Relaxed structures from a DFT study of Cl on O's site in amorphous In-Ga-Zn oxide (In:Ga:Zn = 2:3:1)

They can include metastable forms and reference structures, such as a clean host or a free molecule. Learned potentials proposed many of the starting structures, and made any amorphous part.

A periodic cell (ClGa36In24O101Zn12, charge +1), relaxed in r2SCAN:
174
Lattice="12.9499 0 0 0 12.9499 0 0 0 12.9499" pbc="T T T"
O 11.735 9.72 0.008
O 7.913 6.347 0.126
In 11.605 3.193 0.194
O 0.191 6.929 0.153
Ga 0.347 12.894 0.319
Zn 9.969 10.434 0.442
O 0.28 1.893 0.563
O 6.343 8.765 0.569
O 4.986 0.771 0.666
Zn 9.556 5.598 0.786
O 6.771 11.369 0.96
In 6.532 5.168 1.235
O 1.482 11.601 1.234
O 3.088 5.494 1.393
O 10.075 2.064 1.478
In 12.157 8.369 1.53
O 9.473 12.014 1.546
O 2.64 2.455 1.595
Ga 8.315 2.524 1.6
In 3.018 0.178 1.676
O 5.469 3.377 1.7
O 12.067 12.623 1.732
In 1.074 5.685 1.766
O 1.896 8.336 1.836
O 12.433 4.31 1.852
O 10.441 6.86 1.893
Ga 7.755 12.485 1.98
In 3.938 7.719 2.094
Ga 6.71 9.774 2.073
O 8.264 4.292 2.207
O 10.17 9.547 2.223
Ga 10.831 0.788 2.538
O 7.416 1.206 2.536
Zn 5.493 1.409 2.621
In 0.751 2.492 2.643
O 5.633 6.482 2.555
In 3.7 3.963 2.777
O 5.068 9.493 2.865
O 4.553 12.548 2.945
O 7.753 8.424 3.014
O 0.066 6.882 3.112
Ga 9.549 8.042 3.085
In 0.401 11.65 3.082
O 12.815 9.556 3.218
O 1.628 0.56 3.322
Zn 11.45 5.737 3.288
Ga 9.592 11.026 3.275
O 7.638 11.204 3.425
O 12.001 1.874 3.558
O 1.631 4.205 3.638
Ga 1.359 8.204 3.684
Ga 4.564 10.973 3.779
Ga 6.712 7.138 3.882
O 3.064 7.476 4.016
O 10.232 12.666 3.957
O 4.376 2.164 4.052
Ga 8.492 4.258 4.093
Cl 2.429 10.554 4.313
O 9.268 2.478 4.408
O 8.104 6.091 4.491
O 10.656 7.527 4.506
O 4.475 4.768 4.612
O 10.28 4.882 4.556
Zn 2.792 1.266 4.756
O 9.96 10.079 4.801
In 11.199 3.016 5.059
O 7.069 3.466 5.084
In 11.852 9.248 5.165
O 12.575 11.561 5.22
Ga 5.256 3.253 5.285
Zn 7.071 11.723 5.312
O 5.81 7.697 5.358
Ga 1.373 4.391 5.507
O 0.81 8.544 5.52
O 5.159 11.174 5.467
In 3.999 6.513 5.602
Ga 11.013 12.607 5.632
Ga 9.59 6.523 5.68
Ga 8.106 2.015 5.762
O 7.019 0.578 5.919
O 2.244 2.887 6.038
O 12.529 4.34 6.051
O 1.989 5.976 6.201
O 2.352 0.306 6.335
O 11.343 1.329 6.287
O 8.74 8.088 6.465
Ga 9.431 9.946 6.573
O 7.599 10.334 6.639
In 1.251 11.588 6.564
Ga 6.877 8.45 6.676
Ga 1.115 7.437 6.938
O 5.221 2.729 7.048
O 10.035 11.788 6.961
Ga 4.361 10.789 7.074
O 11.19 9.46 7.264
Ga 1.925 1.773 7.449
O 8.876 2.52 7.389
O 9.944 5.917 7.392
O 2.655 10.36 7.442
Zn 5.869 0.849 7.507
O 12.354 7.05 7.539
O 4.47 5.956 7.591
O 5.416 9.323 7.65
Ga 12.084 5.189 7.704
In 10.897 1.942 8.212
Ga 4.978 4.215 8.173
O 6.988 7.298 8.194
O 5.191 12.066 8.177
O 0.319 1.818 8.431
O 2.167 7.811 8.4
Zn 6.692 10.766 8.358
O 0.407 11.782 8.424
Ga 8.786 6.961 8.481
In 11.382 11.237 8.527
O 0.74 4.928 8.668
O 11.293 3.892 8.815
O 2.941 1.148 8.886
Ga 7.789 2.729 8.891
Ga 11.595 8.069 8.938
O 3.375 3.876 9.007
In 5.063 7.731 9.022
O 7.116 1.007 9.07
O 6.542 4.09 9.147
In 2.552 5.826 9.087
O 9.724 8.476 9.228
O 10.994 0.246 9.31
In 2.088 9.753 9.475
O 12.66 9.441 9.641
O 8.047 10.986 9.624
In 1.092 0.277 9.845
Zn 0.276 3.415 9.774
Zn 4.307 12.744 9.923
O 8.661 5.957 10.06
O 4.022 9.169 10.111
Ga 3.267 2.509 10.212
O 9.065 2.979 10.169
O 4.541 6.082 10.23
O 11.637 6.668 10.274
O 2.583 11.752 10.295
Ga 7.492 12.656 10.332
Ga 9.199 9.795 10.421
In 10.336 4.795 10.498
In 6.693 5.652 10.648
O 10.691 10.927 10.642
O 4.772 1.632 10.778
O 1.428 2.2 10.856
O 6.515 7.865 10.971
O 1.87 6.201 11.104
O 5.908 12.069 11.067
Ga 10.761 12.897 11.094
O 8.856 0.187 11.447
Ga 0.056 6.095 11.387
Ga 12.499 10.22 11.386
O 12.413 4.33 11.463
O 1.379 9.695 11.645
O 12.661 12.27 11.583
O 10.9 1.655 11.835
Ga 9.072 2.088 11.773
O 3.309 3.486 12.041
In 4.915 9.104 11.952
In 3.648 5.607 12.161
O 8.906 9.306 12.154
Zn 2.438 11.293 12.238
O 5.715 4.772 12.29
O 9.875 4.212 12.512
Ga 7.632 8.027 12.453
O 2.238 0.43 12.642
In 5.358 2.592 12.551
Ga 1.993 2.301 12.695
O 7.589 2.426 12.836
Zn 1.816 8.216 12.801
Ga 5.452 12.111 12.836
O 3.742 7.645 12.891
O 4.163 10.815 12.929

A periodic cell (ClGa36In24O101Zn12, charge +1), relaxed in HSE06:
174
Lattice="12.9499 0 0 0 12.9499 0 0 0 12.9499" pbc="T T T"
In 11.639 3.166 0.152
O 7.921 6.357 0.198
O 0.179 6.925 0.155
Ga 0.342 12.858 0.319
Zn 9.967 10.404 0.434
O 0.294 1.829 0.531
O 6.355 8.779 0.545
O 4.987 0.765 0.669
Zn 9.572 5.592 0.816
O 6.75 11.375 0.976
O 1.477 11.592 1.246
In 6.533 5.163 1.258
O 3.069 5.483 1.404
O 10.083 2.048 1.458
In 12.15 8.367 1.528
O 9.463 11.992 1.528
O 2.646 2.424 1.589
Ga 8.329 2.519 1.599
In 3.002 0.169 1.683
O 5.456 3.385 1.7
O 12.554 4.213 1.743
In 1.054 5.669 1.749
O 12.07 12.607 1.749
O 1.89 8.32 1.841
O 10.456 6.869 1.933
Ga 7.759 12.479 1.976
In 3.918 7.697 2.108
Ga 6.689 9.776 2.057
O 8.263 4.278 2.216
O 10.176 9.547 2.225
Ga 10.857 0.805 2.538
O 7.414 1.202 2.511
O 5.633 6.496 2.55
Zn 5.488 1.396 2.616
In 0.753 2.487 2.604
In 3.688 3.946 2.772
O 5.051 9.491 2.849
O 4.523 12.533 2.941
O 7.739 8.447 3.008
O 0.085 6.86 3.115
Ga 9.529 8.063 3.086
In 0.407 11.64 3.085
O 12.815 9.54 3.219
O 1.62 0.557 3.32
Ga 9.6 11.047 3.255
O 7.649 11.221 3.426
O 12.008 1.904 3.545
Zn 11.425 5.91 3.485
O 1.645 4.17 3.638
Ga 1.355 8.196 3.687
Ga 4.54 10.959 3.773
Ga 6.701 7.162 3.878
O 10.243 12.685 3.942
O 3.062 7.486 4.031
O 4.384 2.164 4.053
Ga 8.5 4.272 4.098
Cl 2.412 10.537 4.331
O 9.27 2.498 4.417
O 8.1 6.109 4.457
O 10.621 7.553 4.535
O 4.461 4.766 4.605
O 10.272 4.89 4.605
Zn 2.783 1.271 4.754
O 10 10.131 4.786
In 11.203 3.026 5.045
O 7.078 3.493 5.093
In 11.852 9.271 5.173
O 12.591 11.565 5.221
Ga 5.265 3.263 5.273
Zn 7.048 11.757 5.298
O 5.795 7.695 5.359
Ga 1.403 4.377 5.491
O 0.779 8.513 5.521
O 5.139 11.172 5.456
In 3.999 6.505 5.6
Ga 11.024 12.615 5.615
Ga 9.498 6.582 5.717
Ga 8.11 2.042 5.77
O 7.017 0.612 5.913
O 12.559 4.325 6.038
O 2.26 2.882 6.052
O 1.991 5.97 6.192
O 2.338 0.308 6.336
O 11.346 1.343 6.269
O 8.674 8.184 6.331
Ga 9.413 9.978 6.535
O 7.589 10.397 6.644
In 1.251 11.597 6.578
Ga 6.855 8.499 6.66
Ga 1.098 7.414 6.939
O 10.063 11.795 6.948
O 5.229 2.758 7.039
Ga 4.357 10.799 7.073
O 11.159 9.45 7.259
O 8.884 2.513 7.4
O 9.808 5.981 7.412
O 2.651 10.368 7.449
Zn 5.88 0.87 7.503
Ga 1.929 1.77 7.452
O 4.478 5.973 7.596
O 12.34 6.998 7.552
Ga 12.191 5.136 7.714
O 5.409 9.34 7.654
In 10.914 1.941 8.192
Ga 4.988 4.228 8.168
O 6.998 7.361 8.189
O 5.185 12.084 8.164
O 0.327 1.812 8.44
O 2.129 7.795 8.409
Zn 6.691 10.797 8.353
O 0.387 11.793 8.417
In 11.378 11.229 8.516
Ga 8.741 6.947 8.574
O 0.805 4.887 8.682
O 11.284 3.903 8.78
O 2.95 1.159 8.885
Ga 7.802 2.741 8.896
Ga 11.574 8.047 8.935
O 3.41 3.893 9.035
In 5.092 7.729 9.027
O 7.117 1.026 9.077
O 6.553 4.108 9.139
In 2.578 5.837 9.117
O 9.711 8.463 9.244
O 10.983 0.249 9.286
In 2.107 9.729 9.474
O 12.642 9.424 9.632
O 8.029 10.99 9.644
In 1.116 0.262 9.83
Zn 0.297 3.387 9.794
Zn 4.316 12.751 9.922
O 8.637 5.947 10.135
O 4.026 9.13 10.117
Ga 3.282 2.514 10.216
O 9.063 3.003 10.183
O 4.536 6.094 10.247
O 11.637 6.649 10.277
O 2.586 11.737 10.265
Ga 7.493 12.671 10.335
Ga 9.196 9.803 10.417
In 10.341 4.791 10.493
O 10.688 10.932 10.621
In 6.664 5.621 10.674
O 4.778 1.647 10.796
O 1.458 2.163 10.856
O 6.511 7.822 10.987
O 1.869 6.189 11.121
O 5.913 12.101 11.073
Ga 10.764 12.901 11.066
O 8.865 0.201 11.431
O 12.425 4.314 11.427
Ga 0.054 6.083 11.393
Ga 12.499 10.209 11.37
O 1.38 9.684 11.627
O 12.659 12.25 11.579
O 10.902 1.653 11.812
Ga 9.079 2.091 11.771
In 4.909 9.063 11.959
O 3.303 3.477 12.054
O 8.905 9.288 12.138
In 3.638 5.59 12.181
Zn 2.448 11.286 12.215
O 5.707 4.772 12.316
O 9.929 4.232 12.518
Ga 7.639 8.006 12.455
O 2.266 0.388 12.643
In 5.356 2.587 12.57
Ga 2.011 2.255 12.691
O 7.602 2.443 12.836
Zn 1.812 8.207 12.805
Ga 5.444 12.106 12.835
O 3.739 7.624 12.909
O 11.739 9.696 12.942
O 4.174 10.794 12.888

A periodic cell (Ga36In24O102Zn12), relaxed in r2SCAN:
174
Lattice="12.9499 0 0 0 12.9499 0 0 0 12.9499" pbc="T T T"
O 11.735 9.638 0.01
In 11.636 3.17 0.172
O 7.892 6.354 0.153
O 0.233 6.915 0.167
Ga 0.326 12.842 0.329
O 0.286 1.82 0.529
Zn 9.99 10.388 0.452
O 6.305 8.789 0.614
O 5 0.739 0.722
Zn 9.548 5.572 0.794
O 6.724 11.387 0.953
O 1.497 11.572 1.184
In 6.516 5.162 1.261
O 3.091 5.525 1.439
O 10.082 2.03 1.462
O 9.477 11.99 1.512
In 3.005 0.179 1.62
O 2.646 2.453 1.564
Ga 8.328 2.508 1.594
In 12.201 8.345 1.589
O 5.463 3.364 1.702
O 12.55 4.228 1.768
O 12.094 12.567 1.778
In 1.07 5.711 1.884
O 10.391 6.84 1.923
O 1.9 8.429 1.866
Ga 7.768 12.479 1.931
In 3.912 7.713 2.103
Ga 6.593 9.839 2.136
O 8.26 4.278 2.205
O 10.165 9.538 2.245
Ga 10.868 0.769 2.535
O 7.414 1.187 2.519
Zn 5.496 1.379 2.641
In 0.769 2.491 2.627
O 5.612 6.485 2.571
In 3.689 3.942 2.782
O 4.906 9.569 2.828
O 7.687 8.46 3.038
O 0.031 6.949 3.136
Ga 9.481 8.043 3.063
In 0.543 11.633 3.119
O 12.809 9.592 3.24
O 4.29 12.576 3.16
O 1.615 0.573 3.272
Ga 9.585 11.042 3.263
O 7.614 11.204 3.381
O 12.003 1.888 3.54
Zn 11.429 5.903 3.464
O 1.646 4.216 3.641
Ga 1.561 8.706 3.758
Ga 4.061 10.865 3.83
Ga 6.681 7.148 3.898
O 4.418 2.181 4.048
O 10.183 12.696 3.952
Ga 8.484 4.267 4.098
O 3.091 7.657 4.083
O 2.248 10.58 4.171
O 9.247 2.494 4.391
O 8.084 6.104 4.48
O 10.586 7.56 4.526
Zn 3.047 0.912 4.603
O 4.45 4.799 4.62
O 10.262 4.897 4.599
O 9.963 10.141 4.807
In 11.191 3.021 5.032
O 7.052 3.479 5.081
In 11.824 9.254 5.15
O 12.555 11.555 5.181
Zn 6.885 11.711 5.196
Ga 5.23 3.287 5.305
O 5.793 7.695 5.383
O 5.005 11.086 5.392
Ga 1.427 4.356 5.519
In 3.967 6.55 5.61
O 0.84 8.765 5.636
Ga 11.023 12.594 5.609
Ga 8.075 1.998 5.728
Ga 9.512 6.568 5.721
O 6.957 0.571 5.866
O 2.36 2.904 6.047
O 12.563 4.314 6.014
O 2.381 0.178 6.215
O 1.955 6.016 6.153
O 11.306 1.333 6.253
In 1.38 11.32 6.299
O 8.694 8.164 6.418
Ga 9.395 10.006 6.558
O 7.559 10.407 6.574
Ga 6.867 8.467 6.684
Ga 1.097 7.471 6.913
O 10.078 11.803 6.995
O 5.26 2.759 7.066
Ga 4.397 10.763 7.074
Ga 1.972 1.667 7.304
O 11.137 9.416 7.255
O 8.86 2.477 7.367
O 9.847 5.943 7.415
O 2.729 10.242 7.409
Zn 5.863 0.867 7.491
O 12.333 7.01 7.491
O 4.446 5.969 7.608
Ga 12.171 5.143 7.675
O 5.47 9.331 7.694
O 5.207 12.073 8.148
In 10.903 1.904 8.185
Ga 4.997 4.234 8.195
O 6.986 7.277 8.199
O 0.518 11.676 8.228
O 0.373 1.792 8.311
Zn 6.737 10.817 8.315
O 2.1 7.791 8.419
In 11.49 11.189 8.482
O 0.797 4.881 8.628
Ga 8.752 6.931 8.562
O 2.985 1.123 8.796
O 11.314 3.87 8.759
Ga 7.798 2.733 8.877
Ga 11.568 8.04 8.902
O 7.105 1.016 9.063
O 3.421 3.888 9.054
In 2.572 5.827 9.085
In 5.09 7.738 9.059
O 6.564 4.1 9.17
O 11.222 0.233 9.316
O 9.705 8.442 9.26
In 2.069 9.749 9.431
O 12.625 9.43 9.616
O 8.059 10.99 9.614
In 1.072 0.23 9.672
Zn 0.315 3.368 9.715
Zn 4.294 12.726 9.888
O 9.109 2.946 10.134
O 8.663 5.924 10.128
O 4.001 9.159 10.116
Ga 3.255 2.462 10.165
O 11.665 6.642 10.249
O 2.56 11.746 10.236
O 4.559 6.091 10.26
Ga 7.495 12.659 10.316
Ga 9.202 9.795 10.424
In 10.373 4.767 10.477
O 10.693 10.916 10.623
In 6.688 5.646 10.705
O 4.74 1.596 10.805
O 1.429 2.134 10.788
O 6.514 7.872 11.005
O 5.91 12.075 11.041
O 1.872 6.155 11.085
Ga 10.801 12.875 11.074
O 8.887 0.189 11.389
O 12.421 4.302 11.415
Ga 0.067 6.076 11.407
Ga 12.482 10.187 11.39
O 1.367 9.68 11.61
O 12.651 12.21 11.603
O 10.913 1.639 11.819
Ga 9.091 2.082 11.762
O 3.278 3.47 12.028
In 4.887 9.091 11.967
In 3.614 5.59 12.181
O 8.882 9.318 12.16
Zn 2.41 11.304 12.184
O 5.69 4.756 12.32
O 9.891 4.197 12.505
Ga 7.606 8.051 12.509
O 2.279 0.414 12.599
In 5.318 2.579 12.571
Ga 1.971 2.265 12.65
O 7.595 2.404 12.823
Zn 1.797 8.252 12.835
Ga 5.436 12.111 12.799
O 3.708 7.637 12.895
O 4.139 10.83 12.88

A periodic cell (Ga36In24O102Zn12), relaxed in HSE06:
174
Lattice="12.9499 0 0 0 12.9499 0 0 0 12.9499" pbc="T T T"
O 11.742 9.614 0.005
In 11.649 3.156 0.147
O 7.883 6.36 0.188
O 0.239 6.913 0.168
Ga 0.311 12.826 0.338
O 0.291 1.792 0.51
Zn 9.989 10.355 0.452
O 6.315 8.809 0.598
O 4.989 0.738 0.718
Zn 9.545 5.584 0.797
O 6.7 11.397 0.98
O 1.489 11.579 1.193
In 6.51 5.158 1.265
O 3.076 5.516 1.444
O 10.087 2.023 1.461
O 9.467 11.964 1.506
In 2.99 0.18 1.624
O 2.644 2.436 1.562
Ga 8.336 2.505 1.589
In 12.203 8.34 1.595
O 5.444 3.375 1.689
O 12.611 4.188 1.7
O 12.097 12.57 1.802
In 1.061 5.698 1.87
O 10.391 6.85 1.936
O 1.909 8.432 1.879
Ga 7.773 12.471 1.939
In 3.901 7.701 2.119
Ga 6.582 9.838 2.133
O 8.244 4.265 2.21
O 10.174 9.535 2.253
Ga 10.887 0.789 2.549
O 7.41 1.185 2.497
Zn 5.491 1.383 2.624
In 0.769 2.487 2.605
O 5.617 6.495 2.56
In 3.676 3.934 2.775
O 4.899 9.567 2.825
O 7.684 8.466 3.034
O 0.03 6.936 3.112
Ga 9.476 8.052 3.065
In 0.549 11.625 3.123
O 12.813 9.586 3.245
O 4.265 12.569 3.152
O 1.602 0.574 3.268
Ga 9.594 11.05 3.255
O 7.625 11.208 3.388
O 12.007 1.926 3.535
Zn 11.414 5.953 3.51
O 1.643 4.2 3.634
Ga 1.567 8.709 3.767
Ga 4.052 10.862 3.829
Ga 6.681 7.154 3.892
O 10.197 12.703 3.946
O 4.423 2.184 4.041
Ga 8.49 4.272 4.098
O 3.094 7.656 4.093
O 2.244 10.575 4.181
O 9.25 2.505 4.409
O 8.086 6.109 4.464
O 10.572 7.576 4.538
Zn 3.036 0.92 4.592
O 4.445 4.795 4.606
O 10.263 4.898 4.604
O 9.991 10.17 4.803
In 11.191 3.03 5.032
O 7.059 3.49 5.085
In 11.828 9.265 5.155
O 12.57 11.563 5.185
Zn 6.879 11.721 5.201
Ga 5.238 3.291 5.29
O 5.794 7.679 5.383
O 4.992 11.089 5.392
Ga 1.432 4.354 5.505
In 3.969 6.536 5.605
O 0.821 8.728 5.628
Ga 11.029 12.594 5.604
Ga 8.079 2.015 5.742
Ga 9.476 6.595 5.729
O 6.969 0.585 5.87
O 2.357 2.91 6.048
O 12.572 4.307 6.013
O 1.958 6.009 6.149
O 2.374 0.195 6.215
O 11.304 1.34 6.243
In 1.374 11.356 6.32
O 8.665 8.201 6.361
Ga 9.393 10.014 6.539
O 7.558 10.425 6.582
Ga 6.855 8.483 6.675
Ga 1.09 7.455 6.915
O 10.092 11.8 6.987
O 5.262 2.776 7.052
Ga 4.388 10.765 7.074
Ga 1.975 1.682 7.304
O 11.129 9.418 7.253
O 8.865 2.472 7.382
O 9.784 5.97 7.414
O 2.712 10.267 7.42
Zn 5.876 0.874 7.49
O 12.334 6.984 7.518
O 4.453 5.974 7.603
Ga 12.22 5.117 7.684
O 5.456 9.333 7.688
O 5.203 12.076 8.142
In 10.92 1.905 8.171
Ga 5.002 4.24 8.186
O 6.993 7.322 8.204
O 0.491 11.704 8.225
O 0.38 1.79 8.318
Zn 6.73 10.82 8.315
O 2.092 7.781 8.42
In 11.482 11.188 8.479
O 0.83 4.859 8.635
Ga 8.736 6.927 8.597
O 11.308 3.874 8.749
O 2.991 1.137 8.791
Ga 7.805 2.74 8.886
Ga 11.569 8.029 8.919
O 7.107 1.026 9.071
O 3.442 3.899 9.067
In 2.583 5.83 9.099
In 5.102 7.734 9.058
O 6.569 4.11 9.159
O 11.191 0.238 9.301
O 9.709 8.432 9.268
In 2.088 9.727 9.44
In 1.108 0.23 9.649
O 12.627 9.425 9.617
O 8.038 10.981 9.632
Zn 0.323 3.357 9.732
Zn 4.305 12.731 9.891
O 4.008 9.132 10.12
Ga 3.265 2.47 10.166
O 9.097 2.97 10.154
O 8.648 5.916 10.151
O 2.56 11.737 10.215
O 4.557 6.098 10.262
O 11.666 6.631 10.265
Ga 7.497 12.662 10.316
Ga 9.204 9.796 10.418
In 10.372 4.768 10.478
O 10.693 10.914 10.603
In 6.672 5.63 10.709
O 4.741 1.611 10.813
O 1.451 2.113 10.784
O 6.503 7.843 11.018
O 1.875 6.136 11.09
O 5.916 12.105 11.053
Ga 10.805 12.877 11.06
O 8.893 0.19 11.377
O 12.429 4.291 11.398
Ga 0.071 6.064 11.415
Ga 12.485 10.182 11.388
O 1.372 9.678 11.606
O 12.632 12.195 11.62
O 10.905 1.636 11.816
Ga 9.088 2.073 11.757
O 3.274 3.466 12.039
In 4.879 9.061 11.975
O 8.883 9.299 12.145
In 3.61 5.582 12.186
Zn 2.413 11.309 12.172
O 5.687 4.757 12.324
O 9.931 4.221 12.51
Ga 7.604 8.042 12.507
O 2.293 0.394 12.602
Ga 1.981 2.239 12.646
In 5.311 2.579 12.577
O 7.604 2.412 12.822
Zn 1.799 8.253 12.848
O 4.147 10.816 12.843
Ga 5.43 12.107 12.805
O 3.709 7.62 12.911

A periodic cell (ClGa36In24O101Zn12, charge -1), relaxed in r2SCAN:
174
Lattice="12.9499 0 0 0 12.9499 0 0 0 12.9499" pbc="T T T"
O 7.911 6.346 0.091
In 11.652 3.191 0.159
O 0.194 6.962 0.154
Ga 0.35 12.847 0.355
O 0.288 1.844 0.548
Zn 9.921 10.561 0.454
O 6.335 8.729 0.632
O 5.107 0.738 0.752
Zn 9.564 5.619 0.79
O 6.88 11.331 0.932
O 1.369 11.473 1.209
In 6.525 5.197 1.258
O 10.166 2.121 1.404
O 3.063 5.445 1.376
Ga 8.411 2.594 1.474
In 12.132 8.408 1.503
O 9.423 12.127 1.615
O 2.63 2.426 1.65
O 5.48 3.393 1.729
O 12.037 12.596 1.747
O 12.468 4.297 1.815
In 1.077 5.686 1.77
In 3.079 12.908 1.83
O 10.464 6.879 1.889
O 1.924 8.377 1.851
In 3.999 7.897 2.142
Ga 6.755 9.774 2.133
O 8.307 4.342 2.18
O 10.186 9.553 2.171
Ga 7.569 12.479 2.206
Ga 10.743 0.748 2.484
O 7.598 1.345 2.462
In 0.715 2.456 2.63
O 5.588 6.476 2.585
Zn 5.633 1.495 2.675
In 3.674 3.936 2.774
O 5.053 9.672 2.857
O 7.768 8.268 2.966
O 0.087 6.881 3.115
Ga 9.574 8.079 3.087
In 0.378 11.613 3.107
O 12.776 9.517 3.232
Ga 9.655 11.04 3.244
Zn 11.452 5.785 3.325
O 5.973 12.6 3.345
O 1.529 0.545 3.361
O 7.794 10.918 3.396
O 11.938 1.865 3.524
Ga 4.53 11.398 3.48
O 1.612 4.176 3.652
Ga 1.364 8.228 3.684
Ga 6.723 7.062 3.903
O 3.062 7.467 4.013
O 10.204 12.689 3.99
O 4.332 2.112 4.062
Ga 8.495 4.205 4.083
Cl 2.363 10.526 4.36
O 9.279 2.479 4.46
O 10.288 4.871 4.542
O 10.639 7.494 4.514
O 4.433 4.731 4.632
O 8.038 5.98 4.596
Zn 2.714 1.267 4.763
O 10.031 10.062 4.761
In 11.215 3.012 5.05
O 7.018 3.374 5
Zn 6.833 11.813 5.095
In 11.854 9.21 5.206
Ga 5.214 3.209 5.29
O 5.793 7.678 5.338
O 12.532 11.547 5.252
O 4.92 11.29 5.35
Ga 1.402 4.38 5.501
O 0.794 8.494 5.542
In 4 6.505 5.594
Ga 11.006 12.633 5.64
Ga 9.525 6.534 5.691
Ga 8.084 1.992 5.768
O 7.076 0.535 6.045
O 2.268 2.891 6.08
O 12.562 4.323 6.059
O 2.003 5.96 6.222
O 11.352 1.347 6.321
O 2.281 0.315 6.353
O 8.685 8.163 6.35
Ga 9.365 9.998 6.481
O 7.523 10.405 6.512
In 1.241 11.552 6.547
Ga 6.843 8.521 6.617
O 10.018 11.778 6.945
Ga 1.131 7.417 6.963
Ga 4.318 10.818 6.986
O 5.239 2.741 7.072
O 11.134 9.425 7.282
O 8.854 2.561 7.382
O 9.846 5.977 7.406
Zn 5.86 0.849 7.537
Ga 1.909 1.769 7.478
O 2.639 10.364 7.484
O 4.48 5.954 7.606
O 12.365 7.006 7.562
O 5.378 9.356 7.59
Ga 12.212 5.146 7.725
In 10.853 1.982 8.235
Ga 4.998 4.22 8.193
O 6.982 7.383 8.168
Zn 6.701 10.849 8.24
O 5.153 12.072 8.163
O 2.175 7.796 8.424
O 0.389 11.784 8.419
O 0.317 1.836 8.485
Ga 8.736 6.974 8.52
In 11.364 11.227 8.497
O 0.826 4.877 8.701
O 11.306 3.933 8.795
O 2.95 1.153 8.896
Ga 7.783 2.751 8.888
Ga 11.562 8.072 8.916
In 5.079 7.77 9.006
O 7.108 1.034 9.11
O 3.434 3.88 9.089
In 2.608 5.83 9.129
O 6.553 4.113 9.183
O 10.969 0.246 9.268
O 9.698 8.46 9.267
In 2.102 9.753 9.492
O 12.654 9.423 9.633
O 8.034 10.995 9.567
In 1.099 0.255 9.849
Zn 0.326 3.382 9.836
Zn 4.322 12.703 9.953
O 9.136 2.971 10.1
O 8.637 5.951 10.078
O 4.034 9.168 10.121
Ga 3.289 2.48 10.256
O 4.562 6.135 10.268
O 11.65 6.673 10.278
O 2.586 11.75 10.328
Ga 7.496 12.646 10.331
Ga 9.172 9.817 10.416
In 10.353 4.83 10.479
O 10.684 10.933 10.601
In 6.687 5.674 10.718
O 4.775 1.581 10.827
O 1.473 2.132 10.918
O 6.55 7.898 10.988
O 1.89 6.199 11.127
O 5.933 12.053 11.084
Ga 10.793 12.896 11.058
O 8.886 0.184 11.419
O 12.465 4.335 11.445
Ga 0.073 6.114 11.398
Ga 12.494 10.216 11.372
O 1.376 9.682 11.639
O 12.665 12.268 11.572
Ga 9.105 2.076 11.702
O 10.935 1.676 11.758
In 4.937 9.083 11.964
O 3.336 3.445 12.081
In 3.645 5.59 12.211
O 8.881 9.375 12.164
O 5.699 4.77 12.326
Zn 2.446 11.281 12.286
O 9.935 4.266 12.487
Ga 7.644 8.064 12.497
In 5.377 2.552 12.598
O 7.633 2.527 12.73
O 2.295 0.359 12.787
Ga 2.059 2.219 12.773
Zn 1.839 8.236 12.836
O 3.756 7.646 12.933
O 11.679 9.752 12.925
O 4.202 10.8 12.9
Ga 5.526 12.081 12.878
